Relaxed structures from a DFT study of interstitial H near the interface of SiO2 on Si0.75Ge0.25(110) strained to Si

They can include metastable forms and reference structures, such as a clean host or a free molecule. Learned potentials proposed many of the starting structures, and made any amorphous part.

A periodic cell (Ge24H7O73Si128, charge +1), relaxed in r2SCAN:
232
Lattice="10.8886 0 0 0 11.5491 0 -0.1192 0.8476 31.2664" pbc="T T T"
Si 1.497 4.101 0.533
Si 1.475 0.327 0.61
Si 7.982 6.088 0.615
Si 1.451 7.902 0.638
Si 2.855 6.04 0.659
Si 2.714 9.886 0.679
Si 6.618 0.177 0.847
Si 7.902 2.147 0.754
Si 2.882 2.207 0.766
Si 6.686 4.146 0.797
Si 6.698 8.029 0.826
Si 8.081 9.916 0.793
Si 0.008 0.286 2.506
Si 9.522 2.201 2.495
Si 0.024 4.133 2.45
Si 9.492 6.027 2.459
Ge 0.021 7.947 2.565
Si 9.536 9.915 2.614
Si 4.025 6.042 2.69
Si 3.978 9.903 2.672
Si 5.339 0.247 2.779
Si 4.035 2.179 2.776
Ge 5.406 4.112 2.787
Ge 5.387 7.993 2.779
Si 1.242 0.266 4.543
Si 8.149 2.189 4.482
Si 1.285 4.157 4.489
Si 8.196 6.044 4.487
Si 6.78 0.281 4.613
Ge 2.614 2.197 4.643
Si 6.852 4.13 4.646
Si 2.674 6.039 4.592
Si 1.303 7.938 4.603
Ge 2.646 9.897 4.625
Ge 8.181 9.896 4.595
Si 6.815 7.943 4.659
Si 10.85 0.239 6.507
Ge 9.47 2.166 6.486
Ge -0.023 4.149 6.491
Si 5.466 4.141 6.547
Si 4.078 6.038 6.499
Si 9.493 6.085 6.459
Si -0.025 7.974 6.542
Si 5.453 0.252 6.557
Ge 4.075 2.204 6.589
Si 5.431 7.967 6.563
Si 4.079 9.893 6.556
Si 9.511 9.884 6.572
Ge 8.122 6.058 8.42
Ge 1.343 0.262 8.468
Si 6.789 0.259 8.485
Si 2.698 2.216 8.528
Si 8.12 2.185 8.467
Si 1.333 4.103 8.476
Si 6.773 4.099 8.485
Ge 2.715 6.046 8.469
Si 1.335 7.991 8.472
Si 6.747 8.001 8.517
Si 2.735 9.869 8.494
Si 8.144 9.892 8.491
Si 9.488 2.183 10.391
Si -0.015 4.082 10.405
Si 4.075 6.08 10.425
Ge 9.541 6.057 10.397
Si 0.015 8.014 10.428
Si 9.511 9.894 10.409
Si -0.037 11.815 10.435
Ge 5.403 11.81 10.441
Si 4.011 2.197 10.461
Ge 5.415 4.12 10.452
Si 5.427 7.982 10.471
Si 4.034 9.858 10.463
Si 8.132 2.187 12.319
Si 1.318 4.097 12.347
Ge 2.676 6.059 12.349
Si 2.678 2.182 12.391
Si 6.781 4.089 12.407
Ge 8.133 6.048 12.383
Si 1.307 8.014 12.403
Si 6.743 7.988 12.428
Si 2.706 9.895 12.412
Ge 8.161 9.894 12.382
Si 1.343 11.801 12.355
Si 6.775 11.829 12.397
Si 4.056 2.167 14.301
Ge 9.519 2.212 14.252
Si 0.007 4.147 14.292
Si 5.424 4.068 14.327
Ge 4.1 6.062 14.327
Si 9.529 6.058 14.307
Ge 0.015 11.777 14.345
Si 5.418 11.82 14.32
Si -0.029 7.976 14.352
Si 5.425 8.028 14.387
Si 4.031 9.915 14.383
Si 9.486 9.861 14.371
Si 1.456 4.094 16.15
Ge 8.079 6.049 16.199
Si 2.776 2.162 16.259
Ge 8.2 2.188 16.271
Si 6.739 4.086 16.265
Si 2.726 6.03 16.26
Si 8.081 9.905 16.258
Si 1.351 11.843 16.335
Si 6.755 11.823 16.253
Ge 1.306 7.968 16.361
Si 6.695 8.014 16.379
Si 2.71 9.918 16.371
Si 0.188 4.19 18.069
Si 9.517 5.936 18.058
Si 4.109 2.175 18.213
Si 9.666 2.32 18.182
Si 5.438 4.104 18.234
Si 4.034 5.988 18.198
Si 9.411 9.964 18.171
Si 5.453 11.794 18.213
Si 10.667 7.97 18.252
Si -0.034 11.806 18.265
Si 5.29 7.942 18.353
Si 4.005 9.968 18.373
H 3.183 2.163 19.386
O 8.628 2.746 19.394
O 8.601 5.5 19.366
O 1.046 4.336 19.487
O 6.437 11.736 19.537
O 6.382 4.102 19.596
O 3.098 5.998 19.555
O 8.524 10.097 19.562
O 0.857 11.578 19.634
O 6.107 7.678 19.785
O 3.128 10.257 19.754
Si 7.96 4.123 19.937
Si 1.913 5.34 20.423
Si 0.282 7.921 20.533
Si 7.427 10.861 20.462
Si 1.78 10.64 20.581
O 1.012 6.543 21.019
O 1.08 9.251 21.019
H 9.846 7.957 21.185
Si 6.108 8.194 21.31
O 6.647 9.721 21.31
O 8.257 4.123 21.503
O 8.097 11.891 21.516
O 2.521 4.508 21.659
O 4.625 8.217 21.983
O 1.994 11.458 21.952
O 6.983 7.215 22.286
O 3.137 2.103 22.594
O 4.978 3.999 22.582
Si 3.381 3.696 22.725
Si 8.739 4.603 22.943
Si 7.717 0.84 23.004
O 6.622 2.018 23.011
O 9.192 6.166 23.014
Si 2.118 0.979 23.15
O 9.995 3.732 23.444
Si 8.1 7.278 23.469
O 0.738 1.694 23.621
Si 6.105 3.421 23.605
Si 4.443 8.338 23.587
O 8.419 8.87 23.656
O 9.051 1.289 23.779
O 7.399 4.369 23.85
O 7.036 11.177 23.797
O 3.192 9.268 23.968
Si 10.243 2.298 24.152
O 4.127 6.864 24.207
O 5.812 8.937 24.233
O 2.947 4.071 24.255
Si 7.225 9.714 24.401
O 2.7 11.778 24.471
H 0.387 9.22 24.618
O 0.782 10.066 24.837
O 5.355 3.277 25.05
O 7.817 6.853 25.035
Si 2.383 10.262 24.956
Si 3.903 3.81 25.541
Si 3.62 6.701 25.739
O 10.173 2.553 25.773
O 2.015 6.959 25.851
O 7.574 9.911 25.973
O 10.291 7.182 26.096
O 9.093 4.904 26.336
O 4.011 5.237 26.313
Si 8.817 6.501 26.255
O 3.255 2.695 26.505
O 2.853 10.015 26.497
H 6.652 12.258 26.459
O 4.382 7.846 26.576
Si 9.491 3.456 26.914
Si 0.802 7.045 26.907
Si 6.75 10.893 26.977
O 5.292 10.284 27.207
Si 4.06 9.271 27.272
O 8.126 2.807 27.563
O 8.143 7.05 27.617
O 1.373 1.316 27.797
Si 2.648 2.295 27.927
O 0.826 5.745 27.852
O 1.006 8.294 27.901
O 10.433 3.568 28.248
O 7.468 10.915 28.431
O 9.847 12.071 28.558
O 2.159 3.638 28.701
O 9.676 9.45 28.682
O 3.752 1.508 28.823
Si 0.778 4.47 28.811
O 3.835 8.873 28.834
Si 7.418 3.393 28.875
O 7.42 4.969 28.94
Si 7.438 6.588 28.98
Si 0.533 12.132 28.957
O 5.955 2.844 29.118
O 5.921 7.141 29.072
Si 0.345 9.186 29.051
O 1.095 10.626 29.129
Si 8.921 10.825 29.073
Si 4.757 7.987 29.832
Si 4.787 2.06 29.925
H 9.266 2.54 30.031
O 8.375 2.882 30.24
O 8.334 7.007 30.273
O 0.591 1.36 30.391
O 0.521 4.854 30.363
O 0.446 8.526 30.52
O 3.79 6.967 30.641
O 8.857 10.933 30.681
O 5.517 0.899 30.772
O 5.51 9.004 30.838
H 3.536 10.755 30.802
O 3.993 3.056 30.911
H 5.601 4.99 30.941

A periodic cell (Ge24H7O73Si128, charge +1), relaxed in r2SCAN:
232
Lattice="10.8886 0 0 0 11.5491 0 -0.1192 0.8476 31.2664" pbc="T T T"
Si 7.697 2.153 0.389
Si 1.533 4.095 0.498
Si 1.506 0.321 0.571
Si 7.996 6.067 0.584
Si 1.461 7.901 0.634
Si 2.918 2.197 0.721
Si 2.872 6.047 0.65
Si 2.732 9.874 0.68
Si 6.583 0.135 0.78
Si 6.643 4.185 0.82
Si 6.726 8.021 0.825
Si 8.099 9.913 0.781
H 8.987 2.113 1.333
Si 9.502 6.027 2.449
Si 0.094 0.242 2.524
Si 0.111 4.184 2.468
Ge 0.03 7.952 2.56
Si 9.542 9.922 2.618
Si 5.349 0.237 2.747
Si 4.033 6.039 2.694
Si 3.997 9.886 2.672
Si 4.041 2.166 2.755
Si 9.758 2.211 2.796
Ge 5.398 4.104 2.813
Ge 5.415 7.978 2.78
Si 8.144 2.189 4.54
Si 1.335 4.169 4.523
Si 8.22 6.043 4.487
Si 1.292 0.247 4.577
Si 6.79 0.264 4.592
Ge 2.644 2.192 4.641
Si 2.703 6.06 4.609
Si 1.309 7.939 4.608
Ge 2.686 9.875 4.639
Ge 8.2 9.892 4.603
Si 6.862 4.142 4.657
Si 6.834 7.938 4.665
Si -0.018 0.23 6.521
Ge 9.499 2.164 6.525
Ge -0.001 4.154 6.506
Si 4.102 6.046 6.515
Si 9.509 6.085 6.465
Si 5.474 0.251 6.551
Ge 4.098 2.204 6.592
Si 5.485 4.144 6.562
Si -0.01 7.974 6.551
Si 5.462 7.966 6.578
Si 4.107 9.887 6.571
Si 9.524 9.881 6.583
Ge 8.143 6.056 8.429
Ge 1.362 0.261 8.483
Si 6.805 0.258 8.487
Si 2.717 2.216 8.53
Si 8.134 2.185 8.492
Si 1.353 4.105 8.49
Si 6.789 4.101 8.499
Ge 2.732 6.049 8.479
Si 1.35 7.992 8.48
Si 6.77 8 8.532
Si 2.754 9.867 8.504
Si 8.162 9.893 8.503
Si 9.505 2.183 10.409
Si 0.002 4.082 10.417
Si 4.089 6.082 10.437
Ge 9.559 6.058 10.407
Si 0.031 8.015 10.436
Si 9.528 9.896 10.42
Si -0.02 11.815 10.447
Ge 5.417 11.81 10.443
Si 4.026 2.197 10.466
Ge 5.428 4.121 10.463
Si 5.444 7.982 10.481
Si 4.05 9.858 10.472
Si 8.144 2.188 12.333
Si 2.692 2.184 12.397
Si 1.333 4.098 12.358
Si 6.794 4.091 12.416
Ge 8.146 6.049 12.391
Ge 2.689 6.061 12.359
Si 1.321 8.016 12.412
Si 6.757 7.989 12.438
Si 2.72 9.896 12.42
Ge 8.173 9.895 12.391
Si 1.358 11.802 12.366
Si 6.788 11.83 12.401
Si 4.067 2.168 14.307
Ge 9.53 2.214 14.264
Si 0.018 4.148 14.301
Si 5.435 4.069 14.334
Ge 4.111 6.063 14.337
Si 9.542 6.06 14.314
Si 5.429 11.822 14.323
Si -0.018 7.978 14.359
Si 5.437 8.03 14.396
Si 4.043 9.916 14.391
Si 9.497 9.863 14.379
Ge 0.025 11.778 14.353
Si 1.464 4.095 16.16
Ge 8.091 6.049 16.205
Si 2.783 2.163 16.263
Ge 8.21 2.19 16.282
Si 6.75 4.088 16.27
Si 2.732 6.032 16.266
Si 8.09 9.906 16.266
Si 1.359 11.845 16.341
Si 6.766 11.824 16.256
Ge 1.313 7.97 16.369
Si 6.706 8.015 16.387
Si 2.718 9.92 16.376
Si 0.199 4.191 18.081
Si 9.527 5.937 18.067
Si 4.116 2.176 18.215
Si 9.675 2.324 18.195
Si 5.442 4.106 18.235
Si 4.039 5.99 18.203
Si 9.417 9.966 18.181
Si 5.46 11.797 18.212
Si 10.674 7.972 18.261
Si -0.028 11.807 18.272
Si 5.298 7.942 18.356
Si 4.015 9.969 18.374
H 3.19 2.164 19.388
O 8.634 2.752 19.403
O 8.603 5.503 19.368
O 1.059 4.336 19.496
O 6.447 11.742 19.531
O 6.385 4.104 19.594
O 3.105 6.002 19.558
O 8.526 10.098 19.568
O 0.87 11.578 19.634
O 6.108 7.677 19.788
O 3.139 10.257 19.752
Si 7.961 4.128 19.945
Si 1.924 5.342 20.435
Si 0.292 7.924 20.543
Si 7.427 10.864 20.467
Si 1.793 10.642 20.584
O 1.019 6.545 21.023
O 1.093 9.253 21.019
H 9.854 7.963 21.189
Si 6.106 8.196 21.315
O 6.635 9.726 21.305
O 8.242 4.135 21.509
O 8.091 11.894 21.52
O 2.536 4.517 21.669
O 2.012 11.466 21.946
O 4.625 8.211 21.989
O 6.991 7.218 22.279
O 3.149 2.11 22.592
O 4.988 4.006 22.598
Si 3.393 3.702 22.74
Si 8.74 4.607 22.95
Si 7.721 0.843 23.013
O 6.626 2.022 23.023
O 9.197 6.169 23.011
Si 2.127 0.987 23.147
O 10.001 3.731 23.421
Si 8.109 7.288 23.462
O 0.746 1.7 23.605
Si 6.111 3.424 23.625
Si 4.448 8.338 23.596
O 8.425 8.881 23.638
O 9.063 1.287 23.768
O 7.04 11.18 23.806
O 7.407 4.37 23.864
O 3.2 9.272 23.973
Si 10.25 2.302 24.144
O 4.137 6.866 24.221
O 5.821 8.937 24.231
O 2.952 4.067 24.268
Si 7.235 9.714 24.402
O 2.704 11.782 24.465
H 0.363 9.226 24.734
O 0.78 10.087 24.804
O 7.824 6.875 25.028
Si 2.379 10.269 24.951
O 5.354 3.274 25.065
Si 3.903 3.806 25.561
Si 3.619 6.699 25.749
O 10.179 2.564 25.756
O 2.012 6.948 25.842
O 7.59 9.896 25.973
O 10.299 7.208 26.098
Si 8.826 6.511 26.245
O 9.115 4.921 26.29
O 4.011 5.236 26.325
O 3.245 2.691 26.518
O 2.836 10.021 26.495
H 6.727 12.252 26.505
O 4.362 7.851 26.597
Si 9.467 3.464 26.889
Si 0.807 7.041 26.907
Si 6.77 10.873 26.986
O 5.284 10.305 27.151
Si 4.055 9.293 27.265
O 8.077 2.832 27.464
O 8.151 7.048 27.61
O 1.301 1.318 27.752
Si 2.587 2.275 27.914
O 0.832 5.751 27.861
O 1.038 8.29 27.897
O 10.404 3.59 28.215
O 7.451 10.821 28.46
O 9.822 12.017 28.532
O 2.119 3.615 28.707
O 9.684 9.403 28.688
O 3.633 1.439 28.837
Si 7.332 3.364 28.789
Si 0.742 4.461 28.802
O 7.23 4.959 28.802
O 3.851 8.938 28.841
O 5.833 2.787 28.909
Si 7.398 6.551 28.933
Si 0.498 12.123 28.934
Si 0.361 9.178 29.042
O 5.927 7.211 29.059
O 1.093 10.624 29.114
Si 8.92 10.778 29.072
Si 4.755 2.02 29.832
Si 4.764 8.036 29.828
O 8.157 2.904 30.133
O 8.318 6.892 30.244
O 0.623 1.328 30.375
O 0.523 4.867 30.362
O 0.47 8.519 30.516
O 3.795 7.008 30.632
O 5.506 0.867 30.69
O 8.888 10.875 30.686
H 3.56 10.733 30.81
O 4.036 3.03 30.879
O 5.514 9.027 30.865
H 5.548 5.081 30.97

A periodic cell (Ge24H7O73Si128, net moment 1 μB), relaxed in r2SCAN:
232
Lattice="10.8886 0 0 0 11.5491 0 -0.1192 0.8476 31.2664" pbc="T T T"
Si 8.081 2.115 0.293
H 9.561 2.16 0.515
Si 1.473 4.093 0.52
Si 1.471 0.338 0.591
Si 7.992 6.051 0.586
Si 2.891 2.218 0.722
Si 2.864 6.024 0.663
Si 1.49 7.908 0.654
Si 2.733 9.906 0.698
Si 6.716 0.243 0.753
Si 6.83 4.053 0.816
Si 6.719 8.004 0.832
Si 8.081 9.901 0.782
Si 9.508 6.038 2.447
Si 0.023 0.3 2.53
Si 0.038 4.138 2.485
Ge 0.034 7.961 2.566
Si 9.541 9.928 2.613
Si 5.414 0.264 2.699
Si 4.064 2.167 2.734
Si 4.074 6 2.68
Si 4.038 9.916 2.665
Si 9.585 2.214 2.769
Ge 5.474 4.072 2.758
Ge 5.41 7.972 2.786
Si 1.274 0.258 4.549
Si 1.322 4.162 4.499
Si 8.215 6.042 4.484
Si 6.788 0.282 4.602
Ge 2.647 2.193 4.616
Si 8.157 2.191 4.619
Si 2.716 6.037 4.588
Si 1.344 7.941 4.591
Ge 2.696 9.901 4.623
Ge 8.195 9.9 4.599
Si 6.861 4.132 4.667
Si 6.835 7.94 4.669
Si -0.013 0.235 6.516
Ge 0.004 4.146 6.502
Si 4.096 6.046 6.512
Si 9.519 6.084 6.454
Si 0.005 7.974 6.532
Si 5.468 0.25 6.551
Ge 4.09 2.204 6.579
Ge 9.498 2.162 6.58
Si 5.477 4.147 6.561
Si 5.456 7.967 6.577
Si 4.1 9.89 6.57
Si 9.532 9.881 6.573
Ge 8.145 6.058 8.419
Ge 1.361 0.259 8.481
Si 6.805 0.259 8.486
Si 2.714 2.216 8.524
Si 8.135 2.185 8.531
Si 1.35 4.105 8.489
Si 6.789 4.101 8.496
Ge 2.728 6.05 8.478
Si 1.345 7.992 8.477
Si 6.769 8.001 8.528
Si 2.751 9.866 8.505
Si 8.166 9.893 8.495
Si 9.501 2.184 10.439
Si 0 4.083 10.42
Si 4.086 6.083 10.435
Ge 9.553 6.057 10.403
Si 0.025 8.015 10.434
Si 9.523 9.897 10.419
Si -0.023 11.815 10.447
Ge 5.416 11.808 10.441
Si 4.023 2.197 10.461
Ge 5.426 4.123 10.459
Si 5.444 7.982 10.48
Si 4.047 9.856 10.473
Si 2.689 2.183 12.393
Si 8.138 2.188 12.354
Si 1.329 4.098 12.361
Si 6.787 4.091 12.417
Ge 8.142 6.049 12.389
Ge 2.685 6.062 12.358
Si 1.314 8.016 12.412
Si 6.752 7.988 12.44
Si 2.716 9.895 12.422
Ge 8.168 9.896 12.391
Si 1.354 11.801 12.367
Si 6.78 11.83 12.404
Si 4.059 2.168 14.307
Ge 9.523 2.214 14.282
Si 0.013 4.148 14.306
Si 5.427 4.07 14.333
Ge 4.102 6.064 14.34
Si 9.535 6.059 14.315
Si 5.422 11.822 14.326
Si -0.025 7.978 14.359
Si 5.432 8.029 14.399
Si 4.036 9.915 14.395
Si 9.489 9.863 14.381
Ge 0.019 11.778 14.354
Si 1.454 4.096 16.167
Ge 8.086 6.049 16.208
Si 2.772 2.163 16.263
Ge 8.203 2.191 16.299
Si 6.742 4.089 16.267
Si 2.722 6.033 16.27
Si 8.083 9.906 16.271
Si 1.347 11.844 16.346
Si 6.758 11.824 16.26
Ge 1.303 7.972 16.372
Si 6.698 8.014 16.392
Si 2.709 9.921 16.38
Si 0.192 4.191 18.091
Si 9.519 5.937 18.072
Si 4.106 2.176 18.212
Si 9.664 2.326 18.212
Si 5.431 4.106 18.225
Si 4.028 5.989 18.206
Si 9.404 9.966 18.19
Si 5.451 11.798 18.213
Si 10.665 7.973 18.266
Si -0.039 11.808 18.278
Si 5.285 7.942 18.36
Si 4.006 9.971 18.377
H 3.185 2.167 19.389
O 8.638 2.76 19.433
O 8.594 5.506 19.375
O 1.052 4.334 19.509
O 6.437 11.748 19.534
O 6.375 4.101 19.584
O 3.104 5.991 19.569
O 8.51 10.096 19.577
O 0.861 11.578 19.638
O 6.086 7.675 19.796
O 3.132 10.26 19.758
Si 7.945 4.135 19.952
Si 1.921 5.338 20.447
Si 0.286 7.923 20.547
Si 7.409 10.864 20.473
Si 1.785 10.643 20.588
O 1.017 6.547 21.028
O 1.086 9.253 21.02
H 9.85 7.96 21.197
Si 6.083 8.196 21.322
O 6.605 9.73 21.303
O 8.188 4.161 21.522
O 8.074 11.889 21.529
O 2.527 4.518 21.687
O 2.002 11.467 21.949
O 4.606 8.205 22.003
O 6.979 7.223 22.279
O 3.139 2.107 22.597
O 4.977 4.007 22.616
Si 3.382 3.698 22.759
Si 7.707 0.842 23.023
O 6.621 2.028 23.029
Si 8.715 4.613 22.958
O 9.181 6.173 23.015
Si 2.114 0.987 23.153
O 9.98 3.723 23.39
Si 8.099 7.302 23.461
O 0.733 1.705 23.603
Si 6.099 3.422 23.645
Si 4.43 8.332 23.611
O 8.408 8.898 23.62
O 9.056 1.279 23.771
O 7.017 11.185 23.817
O 7.393 4.371 23.888
O 3.186 9.271 23.988
Si 10.235 2.308 24.141
O 4.119 6.859 24.232
O 5.807 8.934 24.234
O 2.939 4.05 24.287
Si 7.219 9.716 24.406
O 2.687 11.777 24.468
O 0.767 10.091 24.817
H 0.324 9.244 24.906
O 7.815 6.906 25.026
Si 2.366 10.268 24.97
O 5.338 3.255 25.077
Si 3.888 3.784 25.586
O 10.161 2.595 25.742
Si 3.6 6.681 25.762
O 1.991 6.91 25.85
O 7.588 9.885 25.971
O 10.29 7.271 26.102
Si 8.822 6.554 26.248
O 9.143 4.972 26.259
O 4.005 5.221 26.334
O 3.229 2.668 26.536
O 2.83 10.02 26.508
O 4.333 7.839 26.606
H 6.742 12.226 26.565
Si 9.415 3.496 26.861
Si 0.789 7.037 26.92
Si 6.772 10.836 27.016
O 5.28 10.277 27.15
O 7.97 2.897 27.313
Si 4.04 9.279 27.285
O 8.136 7.083 27.605
O 1.27 1.305 27.748
Si 2.551 2.264 27.933
O 0.747 5.745 27.863
O 1.073 8.277 27.907
O 10.32 3.588 28.213
O 7.454 10.733 28.482
O 9.806 11.976 28.537
O 5.663 2.898 28.739
Si 7.203 3.378 28.66
O 2.05 3.617 28.679
O 7.219 4.978 28.742
O 9.714 9.366 28.685
Si 0.668 4.45 28.806
O 3.579 1.444 28.89
Si 7.384 6.561 28.928
O 3.835 8.929 28.858
Si 0.481 12.107 28.942
O 5.911 7.221 29.055
Si 0.389 9.163 29.055
O 1.101 10.617 29.113
Si 8.928 10.724 29.09
Si 4.734 2.111 29.811
Si 4.745 8.017 29.848
O 7.985 2.763 29.919
O 8.306 6.898 30.234
O 0.608 1.318 30.374
O 0.48 4.861 30.364
O 0.508 8.512 30.527
O 3.776 6.971 30.627
O 5.604 1.051 30.67
O 8.907 10.804 30.699
H 3.557 10.797 30.822
O 3.982 3.104 30.85
O 5.479 9.007 30.892
H 5.719 4.943 30.972

A periodic cell (Ge24H7O73Si128, charge -1), relaxed in r2SCAN:
232
Lattice="10.8886 0 0 0 11.5491 0 -0.1192 0.8476 31.2664" pbc="T T T"
H 9.619 2.803 0.07
Si 8.255 2.225 0.393
Si 1.471 4.105 0.543
Si 1.461 0.342 0.614
Si 7.976 6.064 0.621
Si 6.768 0.355 0.737
Si 2.883 2.223 0.735
Si 2.865 6.027 0.697
Si 1.492 7.912 0.68
Si 2.732 9.914 0.716
Si 6.821 4.053 0.812
Si 6.733 8.033 0.839
Si 8.062 9.956 0.795
Si 10.868 0.348 2.529
Si 10.877 4.081 2.473
Si 9.514 6.022 2.456
Si 9.406 2.201 2.568
Ge 0.017 7.964 2.576
Si 9.542 9.945 2.613
Si 5.446 0.282 2.687
Si 4.074 2.172 2.74
Si 4.083 6.01 2.701
Si 4.053 9.943 2.671
Ge 5.478 4.081 2.757
Ge 5.409 7.989 2.785
Si 1.258 0.269 4.529
Si 1.302 4.156 4.469
Si 8.209 6.035 4.483
Si 6.79 0.296 4.608
Ge 2.64 2.196 4.61
Si 8.189 2.178 4.581
Si 2.699 6.033 4.587
Si 1.344 7.949 4.589
Ge 2.688 9.917 4.615
Ge 8.191 9.909 4.596
Si 6.871 4.11 4.664
Si 6.84 7.944 4.664
Si 9.521 6.083 6.449
Si -0.013 0.242 6.509
Si 5.465 0.252 6.549
Ge 0.003 4.141 6.488
Si 4.093 6.043 6.504
Si 0.002 7.978 6.53
Ge 4.087 2.206 6.573
Ge 9.489 2.162 6.559
Si 5.479 4.146 6.551
Si 5.451 7.969 6.567
Si 4.095 9.894 6.563
Si 9.532 9.887 6.568
Ge 8.145 6.059 8.412
Ge 1.362 0.261 8.473
Si 6.805 0.263 8.482
Si 2.716 2.218 8.521
Si 8.142 2.187 8.518
Si 1.348 4.105 8.479
Si 6.79 4.1 8.489
Ge 2.728 6.05 8.473
Si 1.345 7.992 8.474
Si 6.767 8.002 8.52
Si 2.751 9.866 8.502
Si 8.165 9.896 8.491
Si 9.5 2.184 10.431
Si 0.001 4.082 10.412
Si 4.088 6.083 10.43
Ge 9.553 6.057 10.397
Si 0.026 8.015 10.431
Si 9.524 9.898 10.414
Si -0.021 11.816 10.441
Ge 5.419 11.809 10.439
Si 4.024 2.198 10.458
Ge 5.429 4.123 10.454
Si 5.446 7.982 10.476
Si 4.049 9.856 10.47
Si 8.142 2.188 12.349
Si 2.692 2.183 12.392
Si 1.329 4.098 12.355
Si 6.789 4.091 12.414
Ge 8.146 6.048 12.386
Ge 2.687 6.062 12.354
Si 1.316 8.016 12.409
Si 6.754 7.988 12.437
Si 2.719 9.895 12.42
Ge 8.171 9.896 12.389
Si 1.355 11.801 12.362
Si 6.782 11.83 12.403
Si 4.062 2.167 14.307
Ge 9.527 2.213 14.278
Si 0.017 4.147 14.303
Si 5.431 4.069 14.332
Ge 4.104 6.064 14.338
Si 9.537 6.059 14.314
Si 5.426 11.821 14.326
Si -0.021 7.977 14.358
Si 5.435 8.028 14.398
Si 4.039 9.915 14.395
Si 9.491 9.862 14.381
Ge 0.024 11.776 14.353
Si 1.459 4.095 16.165
Ge 8.087 6.048 16.209
Si 2.779 2.161 16.264
Ge 8.206 2.189 16.297
Si 6.744 4.087 16.268
Si 2.729 6.032 16.272
Si 8.087 9.904 16.273
Si 1.353 11.842 16.345
Si 6.761 11.822 16.262
Ge 1.307 7.97 16.372
Si 6.699 8.013 16.394
Si 2.716 9.919 16.384
Si 0.194 4.188 18.085
Si 9.521 5.933 18.071
Si 4.113 2.174 18.215
Si 9.667 2.322 18.208
Si 5.441 4.104 18.23
Si 4.033 5.985 18.209
Si 9.409 9.965 18.19
Si 5.458 11.794 18.218
Si 10.668 7.969 18.265
Si -0.032 11.806 18.275
Si 5.291 7.94 18.367
Si 4.009 9.969 18.385
H 3.193 2.165 19.393
O 8.645 2.754 19.433
O 8.605 5.501 19.38
O 1.052 4.33 19.504
O 6.443 11.744 19.541
O 6.384 4.098 19.589
O 3.108 5.984 19.573
O 8.524 10.101 19.583
O 0.862 11.575 19.641
O 6.097 7.671 19.802
O 3.137 10.266 19.768
Si 7.956 4.129 19.957
Si 1.921 5.33 20.445
Si 0.286 7.915 20.546
Si 7.419 10.863 20.48
Si 1.784 10.64 20.593
O 1.018 6.539 21.027
O 1.089 9.245 21.015
H 9.853 7.953 21.2
Si 6.098 8.19 21.329
O 6.621 9.723 21.307
O 8.207 4.149 21.525
O 8.078 11.89 21.538
O 2.522 4.503 21.683
O 4.618 8.204 22.005
O 1.984 11.459 21.959
O 6.99 7.215 22.286
O 3.126 2.093 22.601
O 4.97 3.987 22.608
Si 3.375 3.684 22.759
Si 7.708 0.834 23.036
O 6.621 2.019 23.04
Si 8.717 4.603 22.969
O 9.185 6.162 23.026
Si 2.103 0.975 23.168
O 9.973 3.709 23.414
Si 8.104 7.289 23.48
O 0.726 1.694 23.625
Si 6.092 3.415 23.647
Si 4.44 8.325 23.615
O 8.416 8.885 23.634
O 9.053 1.268 23.791
O 7.016 11.169 23.815
O 7.382 4.371 23.881
O 3.202 9.272 23.989
Si 10.23 2.298 24.174
O 4.117 6.85 24.222
O 5.82 8.917 24.238
O 2.931 4.043 24.282
Si 7.227 9.706 24.419
O 2.684 11.765 24.477
O 0.777 10.07 24.821
O 7.816 6.889 25.041
H 0.329 9.234 24.967
Si 2.375 10.253 24.984
O 5.329 3.261 25.076
Si 3.875 3.778 25.588
O 10.157 2.58 25.771
Si 3.592 6.683 25.754
O 1.988 6.951 25.831
O 7.599 9.885 25.979
O 10.278 7.255 26.114
O 9.135 4.945 26.272
O 3.976 5.22 26.329
Si 8.815 6.528 26.273
O 3.225 2.652 26.525
O 2.841 10 26.517
O 4.351 7.831 26.587
H 6.744 12.222 26.565
Si 9.418 3.48 26.906
Si 0.79 7.033 26.916
Si 6.781 10.836 27.028
O 5.292 10.266 27.146
Si 4.059 9.261 27.292
O 7.992 2.868 27.376
O 8.12 7.042 27.628
O 1.291 1.285 27.755
O 0.789 5.706 27.801
Si 2.571 2.247 27.939
O 1.058 8.255 27.925
O 10.345 3.59 28.239
O 7.464 10.737 28.488
O 9.824 11.966 28.539
O 2.075 3.603 28.673
O 9.713 9.364 28.702
O 5.681 2.929 28.775
Si 7.255 3.32 28.763
Si 0.708 4.454 28.804
O 3.616 1.442 28.881
O 7.341 4.927 28.853
O 3.861 8.889 28.854
Si 7.404 6.522 28.98
Si 0.496 12.096 28.953
O 5.904 7.137 29.07
Si 0.386 9.153 29.076
O 1.111 10.601 29.113
Si 8.934 10.729 29.112
Si 4.745 2.126 29.831
Si 4.762 7.978 29.861
O 7.964 2.614 30.004
O 0.564 4.94 30.335
O 8.307 6.947 30.267
O 0.626 1.309 30.378
O 0.516 8.509 30.546
O 5.59 1.062 30.7
O 3.767 6.971 30.65
O 8.909 10.809 30.715
O 3.955 3.114 30.846
H 3.55 10.793 30.835
O 5.512 8.987 30.871
H 5.694 4.994 30.986
